Relaxed crystal structures

MgPtSi (F-43m), relaxed in r2SCAN:
{"group": "F-43m", "cell": {"a": 5.929}, "sites": [["Mg", "4a", 0, 0, 0], ["Pt", "4c", 0.25, 0.25, 0.25], ["Si", "4b", 0.5, 0.5, 0.5]]}
